Relaxed crystal structures

ZnInON (Pca21), relaxed in r2SCAN:
{"group": "Pca2_1", "cell": {"a": 5.875, "b": 6.817, "c": 5.464}, "sites": [["Zn", "4a", 0.0842, 0.1222, 0], ["In", "4a", 0.0801, 0.6324, 0.0019], ["O", "4a", 0.0925, 0.1096, 0.6263], ["N", "4a", 0.0721, 0.6387, 0.6116]]}

ZnInSbTe (Pca21), relaxed in r2SCAN:
{"group": "Pca2_1", "cell": {"a": 7.731, "b": 8.956, "c": 7.361}, "sites": [["Zn", "4a", 0.0873, 0.1206, 0], ["In", "4a", 0.084, 0.6235, 0.0042], ["Te", "4a", 0.0904, 0.1121, 0.634], ["Sb", "4a", 0.0717, 0.6423, 0.6232]]}

CdZnSbAs (P212121), relaxed in r2SCAN:
{"group": "P2_12_12_1", "cell": {"a": 6.085, "b": 7.831, "c": 8.112}, "sites": [["Zn", "4a", 0.4671, 0.1007, 0.8747], ["Cd", "4a", 0.5403, 0.864, 0.1415], ["Sb", "4a", 0.1292, 0.0832, 0.105], ["As", "4a", 0.8512, 0.9374, 0.9012]]}

CoZnInGa (P42nm), relaxed in r2SCAN:
{"group": "P4_2nm", "cell": {"a": 6.404, "c": 6.626}, "sites": [["Co", "4c", 0.3506, 0.3506, 0], ["Zn", "4b", 0, 0.5, -0.0115], ["Ga", "4c", 0.1612, 0.1612, 0.2654], ["In", "4c", 0.1666, 0.1666, 0.7335]]}

FeZnGaGe (P42nm), relaxed in r2SCAN:
{"group": "P4_2nm", "cell": {"a": 6.346, "c": 6.083}, "sites": [["Fe", "4c", 0.3482, 0.3482, 0], ["Zn", "4b", 0, 0.5, 0.0152], ["Ga", "4c", 0.156, 0.156, 0.2601], ["Ge", "4c", 0.1605, 0.1605, 0.7291]]}

NaZnSnSb (P212121), relaxed in r2SCAN:
{"group": "P2_12_12_1", "cell": {"a": 6.382, "b": 10.751, "c": 6.183}, "sites": [["Na", "4a", 0.093, 0.9564, 0.0639], ["Zn", "4a", 0.2329, 0.2355, 0.2394], ["Sn", "4a", 0.5813, 0.1279, 0.0823], ["Sb", "4a", 0.894, 0.1285, 0.4316]]}

NaZnSnSb (P21), relaxed in r2SCAN:
{"group": "P2_1", "cell": {"a": 11.021, "b": 6.197, "c": 10.739, "beta": 119.13}, "sites": [["Na", "2a", -0.0242, 0.0223, 0.8818], ["Na", "2a", 0.3403, 0, 0.5712], ["Na", "2a", 0.3413, 0.5223, 0.7639], ["Sn", "2a", 0.0024, 0.0041, 0.2433], ["Sn", "2a", 0.252, 0.1569, 0.2457], ["Sn", "2a", 0.2471, 0.3289, -0.0037], ["Zn", "2a", 0.3381, -0.0032, 0.9027], ["Zn", "2a", 0.5747, 0.3248, 0.6637], ["Zn", "2a", 0.0899, 0.6724, 0.4308], ["Sb", "2a", 0.5629, 0.1735, 0.8957], ["Sb", "2a", 0.3344, 0.5081, 0.4482], ["Sb", "2a", 0.1032, 0.8585, 0.6655]]}

NaZnSnSb (P21), relaxed in r2SCAN:
{"group": "P2_1", "cell": {"a": 6.176, "b": 6.357, "c": 10.85, "beta": 90.71}, "sites": [["Na", "2a", 0.3997, 0.399, 0.7087], ["Na", "2a", 0.9189, 0.1006, 0.8069], ["Sn", "2a", 0.0765, 0.6121, 0.8852], ["Sn", "2a", 0.8953, 0.6347, 0.6359], ["Zn", "2a", 0.2655, 0.2726, 0.992], ["Zn", "2a", 0.5565, 0.9012, 0.6305], ["Sb", "2a", 0.4152, 0.932, 0.8639], ["Sb", "2a", 0.7492, 0.2424, 0.5218]]}

NaZnSnAs (P212121), relaxed in r2SCAN:
{"group": "P2_12_12_1", "cell": {"a": 6.136, "b": 10.215, "c": 5.969}, "sites": [["Na", "4a", 0.0982, 0.9525, 0.0883], ["Zn", "4a", 0.2234, 0.2358, 0.2532], ["Sn", "4a", 0.5869, 0.121, 0.0925], ["As", "4a", 0.8873, 0.1296, 0.4315]]}

NaZnSnSb (P61), relaxed in r2SCAN:
{"group": "P6_1", "cell": {"a": 11.07, "c": 6.118}, "sites": [["Na", "6a", 0.545, 0.3557, 0], ["Zn", "6a", 0.9072, 0.3267, 0.008], ["Sn", "6a", 0.2424, 0.009, 0.0141], ["Sb", "6a", 0.8892, 0.5537, 0.1781]]}

NaZnSnBi (P212121), relaxed in r2SCAN:
{"group": "P2_12_12_1", "cell": {"a": 6.506, "b": 10.947, "c": 6.304}, "sites": [["Na", "4a", 0.0849, 0.9667, 0.0434], ["Zn", "4a", 0.2427, 0.2349, 0.2273], ["Sn", "4a", 0.5826, 0.1287, 0.0772], ["Bi", "4a", 0.9003, 0.1314, 0.4315]]}

NaZnSnSb (P212121), relaxed in r2SCANh:
{"group": "P2_12_12_1", "cell": {"a": 6.38, "b": 10.732, "c": 6.173}, "sites": [["Na", "4a", 0.0928, 0.9565, 0.0631], ["Zn", "4a", 0.2334, 0.2358, 0.2391], ["Sn", "4a", 0.5823, 0.1274, 0.0826], ["Sb", "4a", 0.8932, 0.1278, 0.4306]]}

CdZnAsP (P212121), relaxed in r2SCAN:
{"group": "P2_12_12_1", "cell": {"a": 5.682, "b": 7.482, "c": 7.688}, "sites": [["Zn", "4a", 0.4644, 0.1072, 0.8735], ["Cd", "4a", 0.529, 0.8551, 0.1491], ["As", "4a", 0.1215, 0.0797, 0.1031], ["P", "4a", 0.8531, 0.9491, 0.9139]]}

CdZnSbAs (P21/c), relaxed in r2SCAN:
{"group": "P2_1/c", "cell": {"a": 6.061, "b": 7.846, "c": 8.129, "beta": 89.76}, "sites": [["Zn", "4e", 0.446, 0.1022, 0.8768], ["As", "4e", 0.1418, 0.0594, 0.092], ["Cd", "4e", 0.0337, 0.8671, 0.3587], ["Sb", "4e", 0.3713, 0.9091, 0.6132]]}

CdZnSbAs (P21/c), relaxed in r2SCAN:
{"group": "P2_1/c", "cell": {"a": 8.003, "b": 6.165, "c": 7.842, "beta": 92.71}, "sites": [["Zn", "4e", 0.8661, 0.4644, 0.0977], ["Sb", "4e", 0.1072, 0.1453, 0.0907], ["Cd", "4e", 0.3665, 0.0424, 0.8634], ["As", "4e", 0.5974, 0.3712, 0.9415]]}

CdZnSbAs (Pca21), relaxed in r2SCAN:
{"group": "Pca2_1", "cell": {"a": 6.101, "b": 8.203, "c": 7.672}, "sites": [["Zn", "4a", 0.5056, 0.6088, 0.115], ["Sb", "4a", 0.1532, 0.8258, 0.0798], ["Cd", "4a", 0.5887, 0.8838, 0.8859], ["As", "4a", 0.8749, 0.6249, 0.9278]]}
